Relaxed structures from a DFT study of CHCHCHCCHCHO adsorbed on Ir(111)

They can include metastable forms and reference structures, such as a clean host or a free molecule. Learned potentials proposed many of the starting structures, and made any amorphous part.

A slab (C6H5Ir96O), relaxed in rev-vdW-DF2 with the first 64 atoms held:
108
Lattice="10.9144 0 0 -5.4572 9.4522 0 0 0 27.5" pbc="T T F"
Ir 1.364 0.788 6
Ir 4.093 0.788 6
Ir 6.822 0.788 6
Ir 9.55 0.788 6
Ir 0 3.151 6
Ir 2.729 3.151 6
Ir 5.457 3.151 6
Ir 8.186 3.151 6
Ir -1.364 5.514 6
Ir 1.364 5.514 6
Ir 4.093 5.514 6
Ir 6.822 5.514 6
Ir -2.729 7.877 6
Ir 0 7.877 6
Ir 2.729 7.877 6
Ir 5.457 7.877 6
Ir 0 0 8.228
Ir 2.729 0 8.228
Ir 5.457 0 8.228
Ir 8.186 0 8.228
Ir -1.364 2.363 8.228
Ir 1.364 2.363 8.228
Ir 4.093 2.363 8.228
Ir 6.822 2.363 8.228
Ir -2.729 4.726 8.228
Ir 0 4.726 8.228
Ir 2.729 4.726 8.228
Ir 5.457 4.726 8.228
Ir -4.093 7.089 8.228
Ir -1.364 7.089 8.228
Ir 1.364 7.089 8.228
Ir 4.093 7.089 8.228
Ir 0 1.575 10.456
Ir 2.729 1.575 10.456
Ir 5.457 1.575 10.456
Ir 8.186 1.575 10.456
Ir -1.364 3.938 10.456
Ir 1.364 3.938 10.456
Ir 4.093 3.938 10.456
Ir 6.822 3.938 10.456
Ir -2.729 6.301 10.456
Ir 0 6.301 10.456
Ir 2.729 6.301 10.456
Ir 5.457 6.301 10.456
Ir -4.093 8.665 10.456
Ir -1.364 8.665 10.456
Ir 1.364 8.665 10.456
Ir 4.093 8.665 10.456
Ir 1.364 0.788 12.684
Ir 4.093 0.788 12.684
Ir 6.822 0.788 12.684
Ir 9.55 0.788 12.684
Ir 0 3.151 12.684
Ir 2.729 3.151 12.684
Ir 5.457 3.151 12.684
Ir 8.186 3.151 12.684
Ir -1.364 5.514 12.684
Ir 1.364 5.514 12.684
Ir 4.093 5.514 12.684
Ir 6.822 5.514 12.684
Ir -2.729 7.877 12.684
Ir 0 7.877 12.684
Ir 2.729 7.877 12.684
Ir 5.457 7.877 12.684
Ir 0.006 0.005 14.881
Ir 2.733 -0.001 14.896
Ir 8.194 0.008 14.908
Ir -1.361 2.365 14.912
Ir 1.354 2.36 14.924
Ir 4.095 2.36 14.898
Ir 6.836 2.361 14.892
Ir -2.71 4.711 14.911
Ir 0.007 4.723 14.913
Ir 2.72 4.725 14.92
Ir 5.465 4.712 14.905
Ir -4.085 7.084 14.896
Ir -1.348 7.075 14.904
Ir 1.366 7.075 14.915
Ir 4.084 7.084 14.931
Ir 0.009 9.448 14.88
Ir 2.765 1.55 17.082
Ir 5.485 1.563 17.072
Ir 4.127 3.91 17.082
Ir 6.837 3.921 17.075
Ir -2.733 6.306 17.067
Ir 2.779 6.286 17.137
Ir 5.499 6.276 17.073
Ir -4.063 8.637 17.07
Ir 4.123 8.614 17.063
Ir -1.352 8.673 17.071
Ir 1.349 8.677 17.058
Ir 0.061 1.536 17.184
Ir 8.17 1.554 17.193
Ir 1.438 3.89 17.172
Ir -1.38 3.955 17.151
Ir -0.006 6.359 17.16
C 9.407 1.108 18.726
C 0.257 4.4 18.739
C -0.497 2.03 19.187
C -0.782 3.493 19.17
O 2.592 6.418 19.233
H 9.344 0.136 19.26
C 0.246 5.79 19.257
C 1.451 6.397 19.768
H 0.218 1.68 19.946
H -1.505 3.856 19.917
H -0.618 6.014 19.898
H 1.379 6.917 20.742

A slab (C6H5Ir96O), relaxed in rev-vdW-DF2 with the first 64 atoms held:
108
Lattice="10.9144 0 0 -5.4572 9.4522 0 0 0 27.5" pbc="T T F"
Ir 1.364 0.788 6
Ir 4.093 0.788 6
Ir 6.822 0.788 6
Ir 9.55 0.788 6
Ir 0 3.151 6
Ir 2.729 3.151 6
Ir 5.457 3.151 6
Ir 8.186 3.151 6
Ir -1.364 5.514 6
Ir 1.364 5.514 6
Ir 4.093 5.514 6
Ir 6.822 5.514 6
Ir -2.729 7.877 6
Ir 0 7.877 6
Ir 2.729 7.877 6
Ir 5.457 7.877 6
Ir 0 0 8.228
Ir 2.729 0 8.228
Ir 5.457 0 8.228
Ir 8.186 0 8.228
Ir -1.364 2.363 8.228
Ir 1.364 2.363 8.228
Ir 4.093 2.363 8.228
Ir 6.822 2.363 8.228
Ir -2.729 4.726 8.228
Ir 0 4.726 8.228
Ir 2.729 4.726 8.228
Ir 5.457 4.726 8.228
Ir -4.093 7.089 8.228
Ir -1.364 7.089 8.228
Ir 1.364 7.089 8.228
Ir 4.093 7.089 8.228
Ir 0 1.575 10.456
Ir 2.729 1.575 10.456
Ir 5.457 1.575 10.456
Ir 8.186 1.575 10.456
Ir -1.364 3.938 10.456
Ir 1.364 3.938 10.456
Ir 4.093 3.938 10.456
Ir 6.822 3.938 10.456
Ir -2.729 6.301 10.456
Ir 0 6.301 10.456
Ir 2.729 6.301 10.456
Ir 5.457 6.301 10.456
Ir -4.093 8.665 10.456
Ir -1.364 8.665 10.456
Ir 1.364 8.665 10.456
Ir 4.093 8.665 10.456
Ir 1.364 0.788 12.684
Ir 4.093 0.788 12.684
Ir 6.822 0.788 12.684
Ir 9.55 0.788 12.684
Ir 0 3.151 12.684
Ir 2.729 3.151 12.684
Ir 5.457 3.151 12.684
Ir 8.186 3.151 12.684
Ir -1.364 5.514 12.684
Ir 1.364 5.514 12.684
Ir 4.093 5.514 12.684
Ir 6.822 5.514 12.684
Ir -2.729 7.877 12.684
Ir 0 7.877 12.684
Ir 2.729 7.877 12.684
Ir 5.457 7.877 12.684
Ir -1.363 2.386 14.917
Ir 1.365 2.364 14.878
Ir 4.101 2.364 14.884
Ir 6.831 2.37 14.897
Ir -2.732 4.729 14.91
Ir -0.009 4.723 14.914
Ir 2.73 4.728 14.892
Ir 5.478 4.732 14.911
Ir -4.078 7.075 14.887
Ir 1.354 7.076 14.923
Ir 4.122 7.073 14.915
Ir -2.726 9.437 14.896
Ir 0.003 9.446 14.889
Ir 2.735 9.448 14.884
Ir -5.453 9.451 14.893
Ir -1.368 7.056 14.959
Ir 8.197 1.538 17.066
Ir 0.018 1.57 17.07
Ir 2.743 1.573 17.072
Ir 5.465 1.562 17.068
Ir 1.408 3.909 17.063
Ir 4.07 3.912 17.064
Ir 6.773 3.877 17.113
Ir 0.053 6.331 17.143
Ir 2.764 6.296 17.068
Ir -4.082 8.708 17.061
Ir -1.34 8.709 17.081
Ir 1.383 8.682 17.069
Ir 4.08 8.679 17.068
Ir -1.324 3.885 17.203
Ir 5.424 6.306 17.231
Ir -2.658 6.378 17.342
C -2.541 4.874 18.714
C 6.8 6.899 18.717
C 7.004 4.502 19.135
C 6.159 5.707 19.235
O 0.198 6.149 19.237
H -4.165 7.834 19.307
C -1.357 4.304 19.364
C -0.287 5.142 19.821
H 6.866 3.706 19.878
H -1.556 3.449 20.021
H 5.375 5.758 19.997
H 0.146 4.916 20.813

A slab (C6H5Ir96O), relaxed in rev-vdW-DF2 with the first 64 atoms held:
108
Lattice="10.9144 0 0 -5.4572 9.4522 0 0 0 27.5" pbc="T T F"
Ir 1.364 0.788 6
Ir 4.093 0.788 6
Ir 6.822 0.788 6
Ir 9.55 0.788 6
Ir 0 3.151 6
Ir 2.729 3.151 6
Ir 5.457 3.151 6
Ir 8.186 3.151 6
Ir -1.364 5.514 6
Ir 1.364 5.514 6
Ir 4.093 5.514 6
Ir 6.822 5.514 6
Ir -2.729 7.877 6
Ir 0 7.877 6
Ir 2.729 7.877 6
Ir 5.457 7.877 6
Ir 0 0 8.228
Ir 2.729 0 8.228
Ir 5.457 0 8.228
Ir 8.186 0 8.228
Ir -1.364 2.363 8.228
Ir 1.364 2.363 8.228
Ir 4.093 2.363 8.228
Ir 6.822 2.363 8.228
Ir -2.729 4.726 8.228
Ir 0 4.726 8.228
Ir 2.729 4.726 8.228
Ir 5.457 4.726 8.228
Ir -4.093 7.089 8.228
Ir -1.364 7.089 8.228
Ir 1.364 7.089 8.228
Ir 4.093 7.089 8.228
Ir 0 1.575 10.456
Ir 2.729 1.575 10.456
Ir 5.457 1.575 10.456
Ir 8.186 1.575 10.456
Ir -1.364 3.938 10.456
Ir 1.364 3.938 10.456
Ir 4.093 3.938 10.456
Ir 6.822 3.938 10.456
Ir -2.729 6.301 10.456
Ir 0 6.301 10.456
Ir 2.729 6.301 10.456
Ir 5.457 6.301 10.456
Ir -4.093 8.665 10.456
Ir -1.364 8.665 10.456
Ir 1.364 8.665 10.456
Ir 4.093 8.665 10.456
Ir 1.364 0.788 12.684
Ir 4.093 0.788 12.684
Ir 6.822 0.788 12.684
Ir 9.55 0.788 12.684
Ir 0 3.151 12.684
Ir 2.729 3.151 12.684
Ir 5.457 3.151 12.684
Ir 8.186 3.151 12.684
Ir -1.364 5.514 12.684
Ir 1.364 5.514 12.684
Ir 4.093 5.514 12.684
Ir 6.822 5.514 12.684
Ir -2.729 7.877 12.684
Ir 0 7.877 12.684
Ir 2.729 7.877 12.684
Ir 5.457 7.877 12.684
Ir 2.735 0.008 14.886
Ir 8.18 0.002 14.913
Ir 4.108 2.341 14.925
Ir 6.83 2.349 14.918
Ir -1.362 2.359 14.893
Ir 1.376 2.36 14.892
Ir 0.005 4.738 14.898
Ir 2.74 4.725 14.898
Ir 5.475 4.701 14.926
Ir 8.178 4.713 14.913
Ir -4.084 7.087 14.891
Ir -1.354 7.106 14.911
Ir 1.372 7.107 14.899
Ir 4.094 7.086 14.89
Ir 0.005 9.441 14.913
Ir -5.451 9.451 14.898
Ir 0.02 1.579 17.057
Ir 5.423 1.567 17.138
Ir 8.28 1.595 17.15
Ir 1.382 3.938 17.073
Ir 4.08 3.947 17.075
Ir -1.303 3.958 17.058
Ir -2.723 6.283 17.064
Ir 0.02 6.301 17.075
Ir 2.732 6.308 17.08
Ir 5.458 6.293 17.076
Ir -4.127 8.626 17.071
Ir 4.13 8.629 17.064
Ir 2.7 1.611 17.197
Ir 6.824 3.945 17.153
Ir -1.397 8.606 17.193
Ir 1.385 8.642 17.213
C 2.892 0.301 18.726
C 6.593 0.488 18.783
C 5.286 0.895 19.197
C 7.815 1.187 19.206
O 6.972 3.494 19.182
C -1.273 9.348 19.207
C 7.942 2.616 19.311
H -3.449 9.333 19.253
H 8.597 0.589 19.684
H 8.901 2.993 19.712
H 5.202 1.734 19.902
H -1.214 8.555 19.966

A slab (C6H5Ir96O), relaxed in rev-vdW-DF2 with the first 64 atoms held:
108
Lattice="10.9144 0 0 -5.4572 9.4522 0 0 0 27.5" pbc="T T F"
Ir 1.364 0.788 6
Ir 4.093 0.788 6
Ir 6.822 0.788 6
Ir 9.55 0.788 6
Ir 0 3.151 6
Ir 2.729 3.151 6
Ir 5.457 3.151 6
Ir 8.186 3.151 6
Ir -1.364 5.514 6
Ir 1.364 5.514 6
Ir 4.093 5.514 6
Ir 6.822 5.514 6
Ir -2.729 7.877 6
Ir 0 7.877 6
Ir 2.729 7.877 6
Ir 5.457 7.877 6
Ir 0 0 8.228
Ir 2.729 0 8.228
Ir 5.457 0 8.228
Ir 8.186 0 8.228
Ir -1.364 2.363 8.228
Ir 1.364 2.363 8.228
Ir 4.093 2.363 8.228
Ir 6.822 2.363 8.228
Ir -2.729 4.726 8.228
Ir 0 4.726 8.228
Ir 2.729 4.726 8.228
Ir 5.457 4.726 8.228
Ir -4.093 7.089 8.228
Ir -1.364 7.089 8.228
Ir 1.364 7.089 8.228
Ir 4.093 7.089 8.228
Ir 0 1.575 10.456
Ir 2.729 1.575 10.456
Ir 5.457 1.575 10.456
Ir 8.186 1.575 10.456
Ir -1.364 3.938 10.456
Ir 1.364 3.938 10.456
Ir 4.093 3.938 10.456
Ir 6.822 3.938 10.456
Ir -2.729 6.301 10.456
Ir 0 6.301 10.456
Ir 2.729 6.301 10.456
Ir 5.457 6.301 10.456
Ir -4.093 8.665 10.456
Ir -1.364 8.665 10.456
Ir 1.364 8.665 10.456
Ir 4.093 8.665 10.456
Ir 1.364 0.788 12.684
Ir 4.093 0.788 12.684
Ir 6.822 0.788 12.684
Ir 9.55 0.788 12.684
Ir 0 3.151 12.684
Ir 2.729 3.151 12.684
Ir 5.457 3.151 12.684
Ir 8.186 3.151 12.684
Ir -1.364 5.514 12.684
Ir 1.364 5.514 12.684
Ir 4.093 5.514 12.684
Ir 6.822 5.514 12.684
Ir -2.729 7.877 12.684
Ir 0 7.877 12.684
Ir 2.729 7.877 12.684
Ir 5.457 7.877 12.684
Ir 8.179 0.002 14.894
Ir 1.376 2.359 14.89
Ir 4.11 2.367 14.901
Ir 6.826 2.387 14.923
Ir 9.548 2.363 14.885
Ir -2.731 4.731 14.907
Ir -0.002 4.725 14.895
Ir 2.748 4.724 14.901
Ir 5.468 4.726 14.912
Ir -1.376 7.09 14.927
Ir 1.359 7.089 14.889
Ir 4.103 7.078 14.898
Ir 6.827 7.069 14.904
Ir -5.449 9.44 14.894
Ir -2.723 9.44 14.928
Ir -0.021 9.445 14.925
Ir 8.212 1.539 17.073
Ir 0.018 1.563 17.073
Ir 2.741 1.602 17.076
Ir 5.465 1.561 17.067
Ir -1.298 3.9 17.062
Ir 1.376 3.925 17.073
Ir -2.723 6.295 17.143
Ir 0.034 6.28 17.068
Ir 2.691 6.325 17.056
Ir -4.128 8.664 17.07
Ir 1.379 8.661 17.073
Ir 4.092 8.669 17.077
Ir 6.901 3.863 17.247
Ir 4.075 3.957 17.179
Ir 5.412 6.327 17.176
Ir -1.366 8.648 17.166
C 4.927 5.091 18.75
C -2.9 5.948 19.071
C 6.042 4.247 19.207
O -1.399 8.702 19.243
C 7.433 4.604 19.262
H 4.197 5.43 19.5
H 5.77 3.346 19.772
H 8.064 3.906 19.828
C -2.46 6.688 20.158
C -1.801 7.932 20.175
H -2.643 6.277 21.158
H -1.583 8.338 21.179
